Relaxed structures: Ru on CdSe(10-10)

The contact is strained to fit the semiconductor's face, in one or more orientations, and the learned potential PET-MAD chose the terminations. DFT then relaxed each cell, with the semiconductor's middle held.

A periodic cell with two interfaces (Cd36Ru98Se42), relaxed in r2SCAN:
176
Lattice="4.3461 7.0889 0 -8.6922 7.0889 0 5.1589 -0.1421 37.9727" pbc="T T T"
Se 0 0.879 0.627
Cd 0 3.544 0.627
Se -4.346 7.968 0.627
Se 0 7.968 0.627
Cd -4.346 10.633 0.627
Cd 0 10.633 0.627
Se -4.346 4.424 3.136
Se 0 4.424 3.136
Cd -4.346 7.088 3.136
Cd 0 7.089 3.136
Cd 4.346 7.089 3.136
Se -4.346 11.513 3.136
Cd -2.173 3.544 4.391
Cd 2.173 3.544 4.391
Se -6.519 7.968 4.391
Se -2.173 7.968 4.391
Se 2.173 7.968 4.391
Cd -2.173 10.633 4.391
Cd 2.256 6.965 6.795
Se -2.171 4.387 6.947
Cd -2.063 7.017 6.882
Cd -6.609 7.097 6.903
Se -2.06 11.503 6.937
Se 1.981 4.299 6.992
Cd -4.351 10.524 7.61
Se -4.286 7.945 8.019
Se 0.119 7.99 7.992
Se 4.287 7.674 8.212
Cd -0.221 3.203 8.39
Cd 0.086 10.627 8.391
Cd 1.303 7.376 10.295
Se -1.951 2.825 10.628
Cd 1.632 4.552 10.551
Cd -3.99 7.74 10.606
Se 1.718 1.811 10.823
Se -1.537 5.867 10.775
Se -1.001 12.22 10.841
Se 4.344 5.655 11.13
Se -1.239 8.927 11.172
Ru -2.345 4.459 12.539
Ru 0.097 5.562 12.618
Ru 2.543 6.538 12.605
Ru 5.062 7.587 12.639
Ru -5.479 8.626 12.7
Ru -3.076 9.579 12.652
Ru -0.468 10.637 12.656
Ru 1.115 3.059 12.945
Ru 3.601 4.095 12.931
Ru -4.479 6.128 12.939
Ru -2.014 7.103 12.872
Ru 0.487 8.17 12.95
Ru 2.964 9.143 12.92
Ru -2.598 12.184 12.867
Ru -0.727 4.006 14.568
Ru 1.777 5.012 14.601
Ru 4.249 6.036 14.603
Ru -6.31 7.03 14.571
Ru -3.781 8.038 14.626
Ru -1.362 9.082 14.607
Ru 1.149 10.059 14.607
Ru -0.344 6.626 14.932
Ru -3.452 10.694 14.949
Ru 0.272 1.556 14.966
Ru 2.75 2.576 14.976
Ru -2.825 5.603 14.956
Ru 2.138 7.642 14.952
Ru -0.953 11.696 14.972
Ru 0.957 3.454 16.664
Ru 3.452 4.436 16.673
Ru -4.619 6.477 16.668
Ru -2.143 7.488 16.675
Ru 0.344 8.504 16.669
Ru 2.825 9.516 16.693
Ru -2.755 12.565 16.682
Ru 1.968 0.984 16.995
Ru -1.136 5.029 16.995
Ru 1.343 6.047 16.997
Ru 3.833 7.049 17.007
Ru -4.24 9.086 17.032
Ru -1.768 10.098 17.006
Ru 0.728 11.114 17.003
Ru 0.16 1.873 18.711
Ru 2.635 2.873 18.724
Ru -2.942 5.919 18.712
Ru -0.456 6.916 18.705
Ru 2.028 7.936 18.714
Ru -3.564 10.986 18.719
Ru -1.084 11.991 18.712
Ru 0.541 4.482 19.058
Ru 3.022 5.482 19.065
Ru 5.502 6.504 19.052
Ru -5.056 7.517 19.054
Ru -2.563 8.521 19.051
Ru -0.077 9.53 19.054
Ru 2.4 10.544 19.061
Ru -1.271 5.351 20.748
Ru -4.391 9.427 20.748
Ru 1.839 1.308 20.782
Ru 1.21 6.367 20.766
Ru 3.692 7.39 20.769
Ru -1.89 10.421 20.758
Ru 0.59 11.443 20.762
Ru -0.257 2.91 21.102
Ru 2.209 3.925 21.117
Ru 4.699 4.935 21.088
Ru -3.385 6.971 21.088
Ru -0.892 7.971 21.092
Ru 1.586 8.972 21.079
Ru -1.522 13.02 21.08
Ru 3.522 0.705 22.815
Ru 2.915 5.8 22.81
Ru 5.386 6.796 22.829
Ru -2.686 8.836 22.779
Ru -0.218 9.853 22.794
Ru 2.293 10.825 22.809
Ru 0.421 4.766 22.856
Ru -1.718 6.388 23.124
Ru 1.439 2.337 23.219
Ru 3.879 3.359 23.178
Ru 0.794 7.396 23.179
Ru 3.277 8.428 23.17
Ru -2.341 11.468 23.179
Ru 0.157 12.44 23.155
Ru 4.576 5.267 24.846
Ru -3.499 7.284 24.806
Ru -1.039 8.296 24.807
Ru -0.429 3.229 24.904
Ru 7.04 6.301 24.9
Ru 1.416 9.336 24.865
Ru 2.081 4.298 24.97
Ru 3.194 1.827 25.133
Ru -2.474 4.873 25.08
Ru -0.076 5.853 25.137
Ru 2.402 6.865 25.094
Ru -3.12 9.868 25.066
Ru -0.696 10.903 25.14
Ru 4.916 7.908 25.26
Se 3.013 8.669 26.648
Se 0.16 12.778 26.617
Se 1.539 2.532 26.715
Se -0.094 9.29 26.839
Se 5.554 6.208 26.896
Se 1.499 5.716 26.999
Cd 4.237 3.624 27.298
Cd -1.234 4.615 27.444
Cd -2.693 8.234 27.363
Cd -1.527 7.131 29.583
Se -1.36 11.193 29.67
Se 3.145 4.168 29.754
Se -1.322 4.395 30.011
Cd 2.896 6.73 30.118
Cd 7.274 6.557 30.32
Cd 0.907 3.43 31.035
Se 0.72 7.803 31.028
Se 5.103 7.84 31.032
Cd 0.772 10.485 31.044
Cd 5.281 3.37 31.118
Se -3.656 7.821 31.155
Se 0.813 4.282 33.582
Se 5.159 4.282 33.582
Cd -3.533 6.946 33.582
Cd 0.813 6.946 33.582
Cd 5.159 6.946 33.582
Se 0.813 11.371 33.582
Cd 2.986 3.402 34.836
Se -1.36 7.826 34.836
Se 2.986 7.826 34.836
Se 7.332 7.826 34.836
Cd -1.36 10.491 34.836
Cd 2.986 10.491 34.836
Se 2.986 4.282 37.345
Se 7.332 4.282 37.345
Cd -1.36 6.946 37.345
Cd 2.986 6.946 37.345
Cd 7.332 6.946 37.345
Se 2.986 11.371 37.345

A periodic cell with two interfaces (Cd37Ru98Se41), relaxed in r2SCAN:
176
Lattice="0 7.0889 0 -13.0384 0 0 -3.7878 -0.1508 38.2283" pbc="T T T"
Se -13.038 0.879 0.627
Se -8.692 0.879 0.627
Se -4.346 0.879 0.627
Cd -13.038 3.544 0.627
Cd -8.692 3.544 0.627
Cd -4.346 3.544 0.627
Cd -13.038 0 3.136
Cd -8.692 0 3.136
Cd -4.346 0 3.136
Se -13.038 4.424 3.136
Se -8.692 4.424 3.136
Se -4.346 4.424 3.136
Se -10.865 0.879 4.391
Se -6.519 0.879 4.391
Se -2.173 0.879 4.391
Cd -10.865 3.544 4.391
Cd -6.519 3.544 4.391
Cd -2.173 3.544 4.391
Cd -6.469 6.931 6.775
Se -10.766 4.391 6.925
Cd -10.783 7.043 6.909
Cd -2.131 7.015 6.87
Se -6.473 4.305 6.955
Se -2.2 4.369 6.975
Se -13.008 1.031 7.948
Se -4.346 0.742 8.025
Se -8.548 0.769 8.066
Cd -12.985 3.732 8.228
Cd -8.611 3.42 8.292
Cd -4.34 3.388 8.3
Cd -4.982 0.015 10.474
Cd -13.293 0.718 10.479
Cd -7.83 7.014 10.479
Se -9.289 4.516 10.676
Se -5.887 3.201 10.826
Se -12.492 4.867 10.769
Se -2.548 5.664 10.819
Se -10.425 1.365 10.943
Se -2.761 2.382 10.924
Ru -4.546 2 12.599
Ru -13.858 6.029 12.618
Ru -9.99 3.068 12.654
Ru -2.62 4.075 12.693
Ru -6.36 -0.035 12.822
Ru -11.902 1.013 12.835
Ru -1.578 1.49 12.821
Ru -7.214 2.518 12.829
Ru -12.807 3.535 12.814
Ru -5.438 4.573 12.813
Ru -8.216 5.074 12.842
Ru -10.96 5.534 12.785
Ru -9.13 0.5 12.862
Ru -3.527 6.56 12.872
Ru -4.816 0.492 14.835
Ru -2.942 2.47 14.835
Ru -5.681 3.002 14.838
Ru -8.522 3.496 14.835
Ru -11.275 3.999 14.816
Ru -14.127 4.509 14.797
Ru -3.859 5 14.837
Ru -12.251 6.515 14.818
Ru -1.966 -0.035 14.85
Ru -7.578 0.974 14.866
Ru -10.387 1.48 14.888
Ru -13.157 1.97 14.862
Ru -6.654 5.534 14.867
Ru -9.452 6.028 14.868
Ru -6.323 -0.035 16.946
Ru -11.921 0.969 16.939
Ru -1.677 1.496 16.942
Ru -4.462 1.993 16.936
Ru -7.243 2.51 16.944
Ru -10.05 3.012 16.939
Ru -2.602 4.011 16.935
Ru -8.189 5.026 16.947
Ru -11 5.532 16.944
Ru -13.779 6.033 16.91
Ru -3.54 6.549 16.938
Ru -9.123 0.475 16.954
Ru -12.846 3.515 16.954
Ru -5.393 4.527 16.959
Ru -1.994 -0.055 19.029
Ru -7.579 0.964 19.045
Ru -13.172 1.972 19.044
Ru -3.85 5.013 19.042
Ru -4.797 0.452 19.057
Ru -10.385 1.46 19.064
Ru -2.933 2.477 19.077
Ru -5.725 2.984 19.066
Ru -8.521 3.484 19.063
Ru -11.316 4 19.065
Ru -14.103 4.508 19.065
Ru -6.653 5.516 19.071
Ru -9.454 6.018 19.058
Ru -12.252 6.517 19.055
Ru -11.929 0.982 21.15
Ru -6.326 -0.033 21.181
Ru -9.114 0.468 21.175
Ru -14.713 1.484 21.177
Ru -4.469 1.984 21.151
Ru -7.259 2.5 21.177
Ru -10.05 2.999 21.166
Ru -12.861 3.518 21.193
Ru -2.598 4.017 21.158
Ru -5.38 4.525 21.181
Ru -8.196 5.024 21.178
Ru -10.984 5.536 21.186
Ru -13.789 6.049 21.168
Ru -3.52 6.552 21.17
Ru -10.391 1.457 23.235
Ru -15.049 -0.038 23.27
Ru -4.764 0.433 23.281
Ru -7.587 0.962 23.277
Ru -13.177 1.969 23.27
Ru -2.931 2.492 23.269
Ru -5.719 2.977 23.26
Ru -8.502 3.499 23.288
Ru -11.295 3.996 23.269
Ru -14.116 4.539 23.317
Ru -3.823 5.039 23.252
Ru -6.677 5.514 23.272
Ru -9.417 6.015 23.278
Ru -12.246 6.54 23.275
Ru -6.333 -0.007 25.307
Ru -9.154 0.491 25.295
Ru -11.854 1.029 25.292
Ru -14.689 1.578 25.293
Ru -4.508 1.984 25.283
Ru -7.198 2.489 25.322
Ru -10.033 2.981 25.29
Ru -12.832 3.541 25.317
Ru -2.634 4.002 25.319
Ru -5.373 4.543 25.264
Ru -10.992 5.506 25.294
Ru -8.19 5.037 25.362
Ru -13.694 6.067 25.438
Ru -3.534 6.588 25.458
Se -3.955 4.887 27.206
Se -14.954 0.194 27.25
Se -10.439 1.409 27.291
Se -12.394 5.083 27.275
Se -5.835 1.399 27.365
Cd -14.472 3.09 27.646
Cd -6.753 4.089 27.653
Cd -9.672 4.301 27.676
Cd -8.064 6.754 27.712
Cd -10.172 -0.089 29.953
Cd -6.042 -0.094 30.001
Cd -14.645 6.711 30.034
Se -14.656 4.046 30.096
Se -10.331 4.314 30.227
Se -5.964 4.317 30.178
Se -12.464 0.607 31.215
Se -3.777 0.621 31.242
Se -8.12 0.821 31.398
Cd -12.479 3.259 31.376
Cd -3.82 3.278 31.359
Cd -8.135 3.46 31.359
Se -12.48 4.273 33.837
Se -8.134 4.273 33.837
Se -3.788 4.273 33.837
Cd -12.48 6.938 33.837
Cd -8.134 6.938 33.837
Cd -3.788 6.938 33.837
Se -14.653 0.729 35.092
Se -10.307 0.729 35.092
Se -5.961 0.729 35.092
Cd -14.653 3.393 35.092
Cd -10.307 3.393 35.092
Cd -5.961 3.393 35.092
Se -14.653 4.273 37.601
Se -10.307 4.273 37.601
Se -5.961 4.273 37.601
Cd -14.653 6.938 37.601
Cd -10.307 6.938 37.601
Cd -5.961 6.938 37.601
